Relaxed structures from a DFT study of the aqueous cleavage of the Si-O bond of Si(OH)F2-OSi(OH)3 (a cluster model of SiO2) by water (helped by H3PO4); 3 further explicit waters

They can include metastable forms and fragments. Learned potentials proposed many of the starting structures.

The reactants' complex (2 F, 15 H, 13 O, 1 P and 2 Si atoms, singlet), relaxed in B3LYP-D4 in a continuum of water:
33
pbc="F F F"
O -2.047 -3.714 -1.181
Si -1.316 -2.527 -0.349
O 0.236 -2.37 -0.835
O -1.433 -2.777 1.254
O -2.135 -1.163 -0.762
Si -2.399 0.397 -0.536
O -1.972 0.948 0.91
F -3.946 0.706 -0.774
F -1.662 1.23 -1.682
O 0.751 -0.76 -3.028
O 1.889 -1.117 3.183
P 1.129 -0.29 2.053
O 1.521 1.208 2.372
O -0.347 -0.526 2.279
O 1.647 -0.694 0.688
O -0.114 2.97 1.265
O 2.047 0.742 -1.387
O 1.071 3.092 -1.183
H -1.704 -4.619 -1.128
H 0.825 -1.811 -0.253
H -1.048 -2.049 1.806
H -1.372 0.376 1.498
H 0.528 -1.463 -2.374
H 1.309 -1.19 -3.694
H 2.848 -1.209 3.047
H 0.923 1.909 1.968
H 1.624 1.682 -1.315
H -0.931 2.433 1.155
H -0.363 3.751 1.783
H 1.895 0.237 -0.509
H 1.553 0.203 -2.105
H 0.602 3.14 -0.313
H 0.389 3.254 -1.854

The products' complex (2 F, 15 H, 13 O, 1 P and 2 Si atoms, singlet), relaxed in B3LYP-D4 in a continuum of water:
33
pbc="F F F"
O -2.779 1.976 1.547
Si -2.105 2.079 0.072
O -3.105 3.07 -0.754
O -0.569 2.697 0.195
O -1.945 0.687 -0.738
Si 1.578 1.149 -2.317
O 1.402 1.295 -0.718
F 2.801 2.05 -2.815
F 0.295 1.792 -3.029
O -1.069 1.066 3.477
O 1.573 -0.492 1.203
P 0.385 -1.515 1.344
O -0.59 -1.387 0.216
O -0.231 -1.316 2.766
O 1.006 -2.937 1.49
O 0.311 -2.311 -2.152
O 1.907 -3.976 -0.677
O 1.88 -0.336 -2.818
H -2.21 1.652 2.286
H -2.963 3.189 -1.705
H -0.402 3.495 0.721
H 0.691 1.904 -0.346
H -0.325 1.686 3.56
H -1.466 1.024 4.362
H 1.516 0.152 0.437
H -1.413 -0.061 -0.354
H -0.545 -0.388 3.01
H 1.398 -3.47 -1.355
H -0.379 -2.572 -2.782
H -0.151 -1.992 -1.334
H 1.399 -3.352 0.635
H 2.839 -3.756 -0.834
H 1.265 -1.102 -2.594

An intermediate (2 F, 15 H, 13 O, 1 P and 2 Si atoms, singlet), relaxed in B3LYP-D4 in a continuum of water:
33
pbc="F F F"
O -2.228 -0.375 -0.516
Si -1.928 1.053 -1.302
O -2.85 1.222 -2.637
O -2.196 2.318 -0.323
O -0.391 0.935 -1.757
Si 0.887 0.376 -2.598
O 1.923 0.846 -1.067
F 1.815 1.449 -3.389
F 0.023 0.007 -3.984
O -1.924 0.15 3.506
O 0.917 0.14 1.189
P 0.607 -1.289 1.538
O -0.371 -1.935 0.487
O 0.01 -1.447 2.97
O 1.84 -2.234 1.579
O 3.142 -2.34 -0.607
O -0.798 2.095 1.961
O 1.471 -1.165 -2.409
H -3.066 -0.487 -0.04
H -3.786 1.456 -2.547
H -1.714 2.321 0.548
H 2.863 0.599 -1.078
H -1.617 0.976 3.057
H -1.982 0.368 4.45
H 1.542 0.555 -0.168
H -1.08 -1.329 0.113
H -0.771 -0.821 3.211
H 2.392 -2.277 0.705
H 2.573 -1.89 -1.281
H 3.96 -1.819 -0.568
H -0.076 1.467 1.706
H -0.363 2.877 2.332
H 1.176 -1.801 -3.08

An intermediate (2 F, 15 H, 13 O, 1 P and 2 Si atoms, singlet), relaxed in B3LYP-D4 in a continuum of water:
33
pbc="F F F"
O -0.727 3.325 -1.494
Si -0.535 1.705 -1.424
O -0.813 0.987 -2.881
O -1.621 1.268 -0.285
O 0.96 1.248 -1.065
Si 2.135 0.682 -0.049
O 3.684 1.255 -0.218
F 1.779 1.919 1.141
F 2.508 -0.596 -1.131
O -1.027 -0.294 2.958
O -1.097 -2.635 -1.429
P -0.994 -2.511 0.107
O -1.623 -1.268 0.674
O 0.492 -2.665 0.559
O -1.733 -3.831 0.567
O 0.557 -1.422 -2.85
O 1.712 -0.492 1.089
O -0.7 2.038 2.239
H -0.188 3.837 -2.115
H -1.673 1.091 -3.315
H -1.652 0.317 -0.007
H 3.876 2.037 0.32
H -0.877 0.757 2.709
H -1.775 -0.371 3.576
H -0.378 -2.125 -2.019
H -1.291 -0.753 2.077
H 0.994 -1.793 0.768
H 0.092 -0.577 -3.044
H 1.315 -1.162 -2.28
H -1.886 -3.905 1.525
H 1.41 -0.15 1.944
H -1.173 1.977 1.377
H 0.247 2.106 1.977

An intermediate (2 F, 15 H, 13 O, 1 P and 2 Si atoms, singlet), relaxed in B3LYP-D4 in a continuum of water:
33
pbc="F F F"
O -2.292 -0.183 0.327
Si -1.644 0.789 -0.812
O -2.677 0.96 -2.053
O -1.292 2.227 -0.159
O -0.249 0.013 -1.349
Si 1.009 0.55 -2.643
O 2.061 0.796 -1.372
F 2.13 1.008 -3.804
F 0.93 -0.969 -3.218
O -1.32 0.015 2.794
O 1.874 0.014 1.14
P 1.355 -1.485 1.294
O 0.622 -1.879 0.031
O 0.605 -1.574 2.596
O 2.645 -2.42 1.339
O -1.972 -2.765 0.011
O 0.194 2.019 2.126
O -0.132 1.648 -3.112
H -2.289 -1.183 0.191
H -2.271 1.322 -2.86
H -0.735 2.257 0.657
H 2.954 1.073 -1.63
H -0.819 0.89 2.712
H -1.801 -0.074 1.914
H 2.011 0.313 0.189
H 0.085 -0.809 -0.787
H -0.546 -0.703 2.759
H 3.187 -2.328 2.142
H -0.994 -2.673 0.089
H -2.246 -3.287 0.782
H 0.96 1.453 1.88
H 0.535 2.749 2.666
H 0.119 2.238 -3.838
